Relaxed structures from a DFT study of an O vacancy near the interface of amorphous SiO2 on amorphous InGaZnO4

They can include metastable forms and reference structures, such as a clean host or a free molecule. Learned potentials proposed many of the starting structures, and made any amorphous part.

A reaction's end (Ga20HIn20O149Si35Zn20, charge +1), relaxed in r2SCAN:
245
Lattice="11 0 0 0 11 0 0 0 26.3236" pbc="T T T"
O 6.886 4.532 0.019
Si 9.319 10.071 0.129
O 4.735 10.266 0.11
O 7.626 9.951 0.198
O 6.712 1.877 0.396
O 9.762 0.537 0.499
O 1.545 7.459 0.516
Zn 8.828 2.136 0.592
O 4.641 3.744 0.568
Zn 0.45 5.771 0.571
Ga 6.28 0.142 0.73
O 2.157 2.489 0.724
O 2.085 10.406 0.806
In 5.399 5.789 0.924
O 9.545 5.998 1.003
O 6.632 7.465 1.167
O 9.999 9.015 1.192
In 8.624 7.552 1.894
Ga 0.918 8.71 1.891
Zn 3.01 3.854 1.957
In 1.894 0.988 2.185
O 9.042 3.201 2.19
O 1.061 4.709 2.192
O 6.064 10.786 2.503
Zn 4.598 9.368 2.641
O 4.287 5.404 2.679
O 2.694 8.441 2.831
Ga 10.684 3.592 2.853
O 10.972 7.45 3.098
O 0.74 10.251 3.116
O 6.011 2.844 3.165
O 3.512 10.911 3.323
O 0.472 2.018 3.356
O 3.159 2.521 3.439
Zn 7.86 2.446 3.475
O 8.167 8.507 3.698
Ga 5.536 4.505 3.774
Zn 3.651 6.991 3.754
O 7.004 5.623 3.921
Zn 0.822 5.87 3.862
Zn 7.411 10.258 3.851
In 5.034 1.199 3.981
O 8.562 0.792 4.241
O 5.133 8.23 4.213
Ga 2.237 9.829 4.151
O 10.352 4.491 4.509
In 10.643 0.575 4.616
Zn 6.819 7.398 4.849
In 9.963 8.098 4.803
O 2.387 6.139 4.97
Ga 2.569 2.183 5.167
In 8.389 4.905 5.344
O 6.191 10.907 5.289
O 1.766 0.534 5.397
O 4.748 4.589 5.441
O 7.289 3.111 5.586
O 2.69 8.976 5.692
O 10.696 9.768 5.678
O 4.293 1.896 5.916
O 8.607 6.918 5.907
Zn 5.024 9.338 5.912
O 1.81 3.522 6.239
O 0.181 6.986 6.199
Zn 10.816 3.52 6.289
Ga 3.114 4.926 6.274
In 7.856 1.15 6.373
O 10.054 1.71 6.383
Ga 1.915 7.507 6.52
Ga 5.617 3.442 6.674
O 6.161 7.924 6.856
In 2.092 10.447 7.246
O 9.391 4.63 7.267
O 8.241 10.214 7.287
O 3.172 6.402 7.425
Zn 10.095 10.087 7.446
Ga 9.971 6.455 7.516
O 4.291 10.123 7.566
Ga 4.561 0.942 7.707
O 6.167 1.84 7.654
O 6.464 4.859 7.712
O 3.913 3.881 7.851
Ga 7.468 8.666 7.918
Zn 5.229 6.599 7.972
O 2.788 1.234 8.192
O 1.614 8.575 8.163
Zn 10.348 1.64 8.447
O 0.4 10.978 8.428
Ga 2.373 2.971 8.491
O 8.459 2.15 8.582
Ga 7.917 3.996 8.599
O 8.745 7.44 8.592
O 0.548 3.183 8.823
O 0.377 6.061 8.783
In 2.286 6.979 9.43
O 4.404 7.637 9.479
Ga 6.799 1.528 9.603
Zn 4.831 4.227 9.638
O 6.925 9.237 9.609
O 5.099 0.673 9.665
Ga 10.782 4.607 9.752
In 4.79 9.608 9.797
O 8.93 4.902 9.932
O 6.564 3.365 9.988
Zn 0.956 9.748 10.028
O 3.159 3.039 10.245
Ga 8.188 6.628 10.257
O 3.571 5.577 10.538
O 6.475 6.176 10.6
O 10.335 10.628 10.728
O 2.871 10.191 10.775
In 8.425 9.874 10.915
O 7.694 0.944 11.139
In 3.18 1.173 11.123
O 1.396 8.078 11.066
Ga 4.897 6.752 11.315
O 9.813 2.756 11.445
O 0.594 5.061 11.36
Zn 2.417 4.31 11.507
O 9.136 7.593 11.476
Ga 10.589 1.099 11.851
H 5.007 2.995 11.918
In 7.798 3.143 11.881
O 1.301 1.768 12.025
O 5.189 2.05 11.974
O 4.782 8.546 12.022
In 0.176 6.988 12.37
Zn 10.708 3.955 12.723
In 2.736 8.972 12.762
O 7.541 9.55 12.755
O 4.626 5.747 13.042
O 9.92 0.107 13.316
Zn 7.862 0.387 13.431
O 3.436 0.926 13.353
O 2.479 4.211 13.442
O 2.229 6.888 13.356
Zn 8.49 7.953 13.396
Ga 5.779 9.22 13.531
Si 4.952 1.456 13.568
O 10.08 5.61 13.626
O 5.899 0.162 13.665
O 10.346 8.428 13.69
O 1.329 10.139 13.709
In 6.271 4.346 13.857
Si 3.185 5.655 13.874
In 1.88 2.139 14.104
O 8.24 2.147 14.053
Si 10.791 9.937 14.101
O 10.852 2.755 14.211
O 6.744 7.776 14.334
O 5.146 2.711 14.499
O 4.115 9.193 14.534
Si 9.449 2.595 15.04
Si 9.743 5.528 15.23
O 9.054 4.096 15.539
O 6.377 5.399 15.543
O 3.457 5.686 15.463
O 8.689 6.72 15.569
Si 7.043 6.829 15.648
O 10.343 10.115 15.655
O 2.099 2.154 16.078
O 0.093 5.668 16.09
Si 4.045 9.735 16.09
O 9.71 1.605 16.279
O 5.389 10.61 16.284
O 2.751 10.626 16.438
O 7.901 10.772 16.55
Si 9.495 0.043 16.667
O 4.448 3.759 17.011
Si 3.634 5.137 16.984
O 6.585 7.567 16.997
O 4.132 8.528 17.15
Si 2.483 1.068 17.177
Si 6.51 0.206 17.271
O 6.322 1.815 17.359
O 2.139 4.961 17.605
Si 0.618 5.505 17.61
Si 4.993 2.567 17.934
O 4.487 6.14 17.936
Si 5.216 7.571 17.875
O 3.819 1.456 18.028
O 9.98 10.751 18.171
O 1.309 0.937 18.273
O 0.581 6.989 18.266
O 10.63 4.53 18.456
O 6.407 10.597 18.769
Si 10.937 0.71 19.063
O 10.078 2.067 19.282
O 5.711 8.114 19.328
O 5.391 3.147 19.398
O 2.598 8.094 19.626
Si 10.364 3.578 19.742
Si 1.144 7.379 19.719
Si 5.835 9.634 19.927
O 3.142 4.04 20.409
O 4.31 9.975 20.373
O 0.265 0.037 20.484
O 0.149 8.399 20.485
O 1.316 6.024 20.575
O 0.68 3.5 20.668
Si 4.721 3.877 20.657
O 9.144 4.134 20.683
O 5.283 5.384 20.877
Si 3.312 8.82 20.895
Si 1.787 4.573 21.08
Si 0.588 9.717 21.338
O 6.705 9.774 21.275
O 2.152 9.56 21.739
O 4.041 7.659 21.779
O 4.968 3.018 22.006
Si 5.017 6.411 22.095
Si 8.835 3.964 22.263
O 7.548 3.029 22.507
O 6.476 6.973 22.461
O 1.942 4.694 22.68
O 10.806 9.815 22.727
Si 6.731 10.367 22.8
O 6.064 0.839 22.88
O 8.898 8.032 22.878
Si 6.113 2.438 22.981
O 10.164 3.411 23
O 8.54 5.397 23.033
O 8.31 10.596 23.136
Si 7.856 6.87 23.244
O 4.386 5.55 23.348
Si 9.424 9.474 23.434
Si 2.932 5.033 23.892
O 6.05 9.385 23.87
O 5.789 2.908 24.506
Si 10.57 3.408 24.571
O 2.36 6.31 24.732
O 0.738 2.32 24.82
O 2.974 3.667 24.784
O 7.581 6.905 24.857
O 9.707 9.43 25.018
O 3 0.896 25.136
O 2.834 9.058 25.076
O 10.902 4.897 25.178
O 9.132 3.136 25.32
Si 2.248 2.343 25.424
In 8.708 5.237 25.631
In 6.184 8.434 25.642
Si 2.748 7.547 25.705
Si 3.146 10.445 25.899
Si 5.947 3.204 26.085
O 4.302 7.262 26.194

A reaction's end (Ga20HIn20O149Si35Zn20, charge +1), relaxed in HSE06:
245
Lattice="11 0 0 0 11 0 0 0 26.3236" pbc="T T T"
O 4.761 10.317 0.039
Si 9.318 10.085 0.094
O 7.627 9.972 0.193
O 9.766 0.555 0.408
O 6.725 1.906 0.403
O 1.571 7.496 0.524
Zn 8.855 2.158 0.565
O 4.658 3.763 0.566
Zn 0.445 5.816 0.592
Ga 6.281 0.169 0.721
O 2.177 2.504 0.736
O 2.135 10.446 0.824
In 5.406 5.804 0.91
O 9.538 6.055 1.001
O 6.658 7.462 1.119
O 10.012 9.055 1.166
In 8.628 7.615 1.87
Ga 0.944 8.739 1.905
Zn 3.02 3.879 1.978
In 1.913 1.011 2.203
O 9.089 3.215 2.168
O 1.074 4.742 2.197
O 6.052 10.815 2.489
O 4.338 5.42 2.681
Zn 4.617 9.415 2.709
O 2.731 8.48 2.845
Ga 10.719 3.611 2.86
O 0.001 7.499 3.091
O 0.756 10.269 3.136
O 6.028 2.854 3.218
O 0.482 2.023 3.35
Zn 7.882 2.473 3.428
O 3.511 10.96 3.363
O 3.164 2.555 3.465
Zn 3.687 7.011 3.747
O 8.186 8.573 3.654
Ga 5.568 4.525 3.803
Zn 7.421 10.322 3.846
O 7.03 5.629 3.924
Zn 0.829 5.918 3.895
In 5.032 1.234 4.027
O 5.156 8.249 4.25
Ga 2.25 9.854 4.16
O 8.569 0.855 4.252
O 10.379 4.528 4.493
In 10.649 0.626 4.667
Zn 6.866 7.428 4.826
In 9.982 8.174 4.773
O 2.44 6.158 4.96
Ga 2.558 2.219 5.181
In 8.437 4.946 5.342
O 6.184 10.942 5.276
O 1.745 0.581 5.437
O 4.786 4.595 5.472
O 7.301 3.193 5.659
O 2.66 9.04 5.716
O 10.556 9.848 5.729
O 8.626 6.955 5.818
Zn 5.073 9.376 5.947
O 4.25 1.896 5.951
O 0.236 7.028 6.111
O 10.097 1.865 6.324
O 1.866 3.581 6.264
Zn 10.87 3.656 6.318
Ga 3.165 4.976 6.286
In 7.91 1.249 6.371
Ga 1.948 7.537 6.512
Ga 5.655 3.526 6.759
O 6.232 7.988 6.897
O 9.443 4.786 7.272
In 2.024 10.497 7.269
O 3.205 6.454 7.416
Ga 10.037 6.619 7.488
O 8.154 10.502 7.476
Zn 10.022 9.834 7.594
O 4.256 10.173 7.574
Ga 4.52 0.99 7.688
O 6.132 1.87 7.666
O 6.495 4.91 7.793
O 3.97 3.939 7.914
Ga 7.532 8.807 7.909
Zn 5.319 6.643 8.025
O 1.633 8.606 8.178
O 2.765 1.272 8.302
Zn 10.371 1.66 8.327
O 9.236 8.108 8.254
O 0.327 10.971 8.444
O 8.484 2.235 8.494
Ga 2.413 3.063 8.498
Ga 7.967 4.05 8.605
O 0.447 6.127 8.731
O 0.574 3.236 8.773
In 2.316 6.995 9.419
Ga 6.841 1.508 9.464
O 4.415 7.622 9.508
O 6.858 9.107 9.615
O 5.066 0.696 9.709
Ga 10.815 4.687 9.656
In 4.772 9.609 9.719
Zn 4.918 4.224 9.846
O 8.98 4.965 9.864
Zn 0.875 9.638 9.967
O 6.66 3.298 10.056
O 3.171 3.081 10.285
O 3.468 5.627 10.617
O 6.264 5.935 10.71
O 2.833 10.095 10.702
In 3.084 1.117 10.822
O 10.229 10.352 10.796
In 8.288 9.713 10.94
O 7.628 0.764 10.972
O 1.36 8.018 11.102
Ga 7.992 5.791 11.224
O 0.565 4.976 11.318
Ga 4.79 6.745 11.377
O 9.717 2.568 11.481
Zn 2.429 4.299 11.589
O 8.983 7.234 11.728
Ga 10.475 0.913 11.765
O 1.221 1.494 11.898
In 7.694 2.713 11.947
O 4.736 8.51 12.062
In 0.119 6.896 12.34
H 7.945 4.632 12.417
Zn 10.754 3.779 12.648
O 5.727 2.684 12.7
In 2.679 8.99 12.688
O 3.605 1.024 12.877
O 7.567 9.448 12.865
O 4.479 5.805 13.181
O 9.897 0.037 13.373
O 2.412 4.297 13.506
O 2.1 7.02 13.49
Ga 5.744 9.164 13.541
O 5.929 0.116 13.632
Si 5.02 1.446 13.559
O 10.266 5.454 13.639
Zn 8.526 7.888 13.573
O 10.438 8.407 13.68
Zn 7.896 0.204 13.761
O 1.347 10.256 13.801
Si 3 5.756 13.934
In 1.781 1.504 13.959
O 8.238 2.098 14.041
O 10.897 2.575 14.135
Si 10.794 9.899 14.144
In 5.215 4.087 14.336
O 6.62 7.731 14.436
O 4.059 9.262 14.499
O 4.688 2.217 14.921
Si 9.512 2.521 14.983
Si 9.804 5.437 15.184
O 6.581 5.137 15.254
O 8.681 6.628 15.364
O 9.188 4.002 15.55
O 3.446 5.656 15.52
Si 7.024 6.618 15.549
O 10.327 10.026 15.698
O 1.983 1.833 15.907
O 0.056 5.724 16.142
Si 4.077 9.657 16.088
O 9.73 1.533 16.235
O 5.39 10.569 16.294
O 7.885 10.783 16.48
O 2.767 10.433 16.588
Si 9.49 0.004 16.676
O 4.439 3.799 16.993
O 6.633 7.11 17.029
O 4.302 8.37 17.013
Si 2.434 0.939 17.139
Si 3.538 5.135 17.07
Si 6.501 0.2 17.254
O 6.28 1.8 17.365
O 2.051 4.899 17.64
Si 0.543 5.504 17.653
Si 4.935 2.547 17.902
Si 5.286 7.426 17.867
O 3.736 1.48 17.952
O 4.374 6.107 18.05
O 9.919 10.737 18.195
O 1.271 0.875 18.254
O 0.555 6.982 18.305
O 10.552 4.536 18.483
O 6.467 10.577 18.742
Si 10.911 0.684 19.07
O 10.08 2.054 19.277
O 5.806 8.086 19.254
O 5.306 3.121 19.37
O 2.587 8.097 19.596
Si 1.146 7.373 19.741
Si 10.328 3.563 19.758
Si 5.88 9.598 19.879
O 4.344 9.931 20.277
O 0.244 0.021 20.491
O 3.114 4.003 20.47
O 0.165 8.392 20.516
O 1.343 6.023 20.587
O 0.647 3.518 20.673
Si 4.698 3.846 20.664
O 9.101 4.087 20.691
Si 3.33 8.818 20.846
O 5.267 5.353 20.857
Si 1.762 4.567 21.114
O 6.715 9.756 21.24
Si 0.613 9.715 21.349
O 4.062 7.656 21.718
O 2.192 9.588 21.693
O 4.997 2.984 21.992
Si 5.011 6.396 22.064
Si 8.827 3.956 22.28
O 6.471 6.943 22.433
O 7.558 3.012 22.55
O 1.895 4.706 22.709
O 10.853 9.785 22.749
O 8.899 8.027 22.832
Si 6.769 10.352 22.763
O 6.089 0.815 22.865
Si 6.122 2.412 22.99
O 10.171 3.433 23.005
O 8.538 5.403 22.999
O 8.353 10.592 23.053
Si 7.856 6.869 23.213
O 4.35 5.554 23.308
Si 9.437 9.457 23.402
O 6.123 9.359 23.837
Si 2.909 5.061 23.899
O 5.772 2.872 24.509
Si 10.574 3.464 24.576
O 2.37 6.354 24.728
O 0.734 2.377 24.845
O 2.967 3.705 24.799
O 7.593 6.914 24.821
O 9.665 9.408 24.99
O 2.979 0.929 25.124
O 2.838 9.094 25.081
O 10.895 4.952 25.177
O 9.137 3.2 25.318
Si 2.246 2.376 25.439
In 8.708 5.281 25.646
In 6.205 8.451 25.626
Si 2.763 7.583 25.708
Si 3.161 10.485 25.893
Si 5.952 3.217 26.077
O 4.318 7.285 26.18
O 6.875 4.558 26.296

A reaction's end (Ga20HIn20O149Si35Zn20, charge +1), relaxed in HSE06:
245
Lattice="11 0 0 0 11 0 0 0 26.3236" pbc="T T T"
Si 9.307 10.088 0.09
O 4.746 10.315 0.076
O 7.616 9.969 0.192
O 9.741 0.563 0.398
O 6.704 1.9 0.376
O 1.588 7.488 0.541
Zn 8.832 2.163 0.592
O 4.647 3.766 0.558
Zn 0.457 5.816 0.594
Ga 6.274 0.168 0.738
O 2.188 2.489 0.758
O 2.114 10.431 0.846
In 5.42 5.797 0.927
O 9.554 6.053 1.027
O 6.687 7.445 1.12
O 10.016 9.065 1.161
In 8.652 7.622 1.896
Ga 0.972 8.764 1.91
Zn 3.041 3.871 1.998
In 1.928 1.012 2.239
O 9.086 3.216 2.191
O 1.089 4.733 2.184
O 6.077 10.817 2.51
O 4.374 5.409 2.701
Zn 4.64 9.425 2.74
Ga 10.728 3.61 2.86
O 2.748 8.489 2.86
O 0.014 7.52 3.096
O 6.039 2.845 3.236
O 0.777 10.277 3.167
O 0.48 2.021 3.36
O 3.528 10.97 3.387
Zn 7.905 2.498 3.5
O 3.169 2.566 3.502
Zn 3.716 7.014 3.746
O 8.203 8.566 3.682
Ga 5.608 4.521 3.83
Zn 0.859 5.929 3.855
Zn 7.441 10.318 3.878
O 7.063 5.636 3.957
In 5.064 1.224 4.072
Ga 2.272 9.853 4.187
O 8.589 0.851 4.287
O 5.172 8.248 4.264
O 10.415 4.554 4.485
In 10.671 0.63 4.698
In 10.001 8.178 4.795
O 2.461 6.145 4.927
Zn 6.869 7.419 4.87
Ga 2.614 2.211 5.228
O 6.201 10.909 5.309
In 8.482 4.976 5.383
O 1.769 0.591 5.478
O 4.829 4.589 5.506
O 7.365 3.213 5.628
O 2.714 9.041 5.741
O 10.613 9.842 5.747
O 8.65 6.982 5.877
O 4.285 1.868 5.994
Zn 5.067 9.338 5.996
O 0.24 7.03 6.138
O 10.13 1.911 6.329
O 1.936 3.57 6.348
Zn 10.929 3.692 6.279
Ga 3.204 5.011 6.273
In 7.928 1.273 6.392
Ga 1.935 7.559 6.518
Ga 5.724 3.564 6.803
O 6.276 7.949 6.903
O 9.538 4.785 7.279
In 2.124 10.533 7.307
O 3.04 6.403 7.432
O 8.252 10.519 7.437
Ga 10.07 6.628 7.542
Zn 10.12 9.863 7.625
O 4.307 10.205 7.621
O 6.232 1.942 7.677
Ga 4.658 1.013 7.775
O 6.656 4.903 7.818
Ga 7.599 8.85 7.792
O 4.071 3.936 7.967
O 1.648 8.644 8.191
Zn 10.451 1.709 8.297
O 9.28 8.143 8.301
O 2.872 1.299 8.39
Zn 5.833 6.686 8.442
O 0.406 0.041 8.455
Ga 2.465 3.1 8.46
O 8.557 2.192 8.572
Ga 8.051 3.996 8.662
O 0.64 3.262 8.831
O 0.45 6.199 8.847
In 2.405 6.966 9.378
O 4.424 7.669 9.485
O 6.87 8.981 9.495
O 5.285 0.692 9.724
Ga 7.049 1.462 9.667
Ga 10.88 4.71 9.696
Zn 4.912 4.08 9.848
O 9.053 5.006 9.841
In 4.841 9.654 9.784
Zn 0.948 9.556 9.911
O 6.699 3.272 10.139
O 3.123 3.094 10.333
O 6.386 6.189 10.509
O 3.613 5.594 10.594
O 2.803 10.133 10.668
O 10.286 10.074 10.734
In 2.831 1.144 10.775
In 8.413 9.223 10.799
O 7.97 0.464 10.98
O 1.487 7.939 11.111
O 9.508 2.522 11.348
Ga 8.002 5.722 11.252
Ga 4.849 6.848 11.305
O 0.632 4.903 11.432
Ga 10.072 0.757 11.487
Zn 2.596 4.384 11.681
O 9.044 7.203 11.695
O 0.948 1.47 11.822
O 4.748 8.689 11.923
In 7.647 3.337 12.214
Zn 10.992 3.265 12.268
In 0.174 6.888 12.316
In 2.7 9 12.637
O 7.508 9.334 12.695
O 3.454 1.089 12.82
O 5.623 2.732 12.76
Zn 7.776 0.312 13.052
O 4.553 6.349 13.132
H 9.338 5.165 13.159
O 9.826 10.991 13.252
O 5.847 0.098 13.387
Si 4.921 1.413 13.486
Ga 5.744 9.169 13.463
O 2.939 4.428 13.591
O 2.018 7.05 13.566
Zn 8.474 7.93 13.607
O 10.108 5.455 13.696
O 10.38 8.335 13.654
O 1.267 10.185 13.748
In 1.607 1.317 13.92
O 8.205 2.086 13.911
Si 3.201 6.026 13.947
O 10.872 2.641 14.081
Si 10.689 9.862 14.052
In 4.935 3.919 14.544
O 6.647 7.817 14.498
O 4.056 9.259 14.458
Si 9.463 2.464 14.877
O 4.629 1.966 14.958
O 6.449 5.129 14.952
Si 9.665 5.364 15.311
O 9.074 3.909 15.538
O 8.558 6.528 15.47
Si 6.889 6.553 15.488
O 3.548 5.897 15.565
O 10.233 9.973 15.606
O 1.898 1.829 15.825
Si 4.081 9.674 16.047
O 9.708 1.47 16.113
O 10.986 5.653 16.139
O 5.403 10.563 16.262
O 2.774 10.473 16.526
O 7.864 10.751 16.611
Si 9.459 10.964 16.622
O 4.465 3.894 16.872
O 6.463 6.909 16.995
O 4.268 8.395 17
Si 2.414 0.977 17.063
Si 3.528 5.234 17.061
Si 6.466 0.227 17.259
O 6.261 1.843 17.313
O 2.04 4.867 17.536
Si 0.532 5.457 17.645
Si 4.925 2.608 17.827
O 3.701 1.585 17.85
Si 5.216 7.434 17.873
O 10.002 10.703 18.108
O 1.303 0.911 18.226
O 4.26 6.151 18.156
O 0.549 6.937 18.284
O 10.569 4.48 18.486
O 6.33 10.681 18.775
Si 10.941 0.657 19.017
O 5.815 8.136 19.201
O 10.08 2.007 19.253
O 5.261 3.216 19.281
O 2.543 8.051 19.615
Si 1.099 7.336 19.742
Si 10.336 3.503 19.764
Si 5.817 9.631 19.879
O 4.274 9.899 20.287
O 0.275 10.98 20.431
O 3.104 4.034 20.474
O 0.113 8.36 20.499
Si 4.691 3.871 20.634
O 1.262 5.978 20.582
O 0.656 3.457 20.681
O 9.108 4.034 20.688
O 5.28 5.362 20.856
Si 3.283 8.774 20.867
Si 1.736 4.544 21.129
O 6.652 9.764 21.242
Si 0.574 9.686 21.328
O 4.038 7.625 21.727
O 2.139 9.523 21.719
O 5.018 2.966 21.923
Si 5.002 6.38 22.081
Si 8.824 3.934 22.28
O 6.449 6.943 22.464
O 7.558 2.987 22.552
O 1.873 4.701 22.72
O 10.794 9.808 22.709
O 8.877 8.025 22.825
Si 6.72 10.347 22.773
O 6.045 0.812 22.88
Si 6.108 2.409 22.976
O 10.164 3.423 23.02
O 8.528 5.396 22.954
O 8.304 10.586 23.054
Si 7.853 6.853 23.212
O 4.337 5.515 23.302
Si 9.399 9.461 23.395
O 6.083 9.352 23.85
Si 2.896 5.042 23.91
O 5.745 2.897 24.484
Si 10.562 3.461 24.595
O 2.379 6.342 24.74
O 2.949 3.683 24.803
O 7.61 6.897 24.822
O 0.718 2.37 24.875
O 9.649 9.416 24.98
O 2.959 0.911 25.143
O 2.84 9.083 25.099
O 10.889 4.954 25.181
O 9.127 3.205 25.338
Si 2.233 2.36 25.461
In 6.217 8.441 25.638
In 8.709 5.282 25.684
Si 2.775 7.572 25.722
Si 3.151 10.472 25.919
Si 5.935 3.217 26.061
O 4.332 7.274 26.186
O 6.867 4.551 26.291
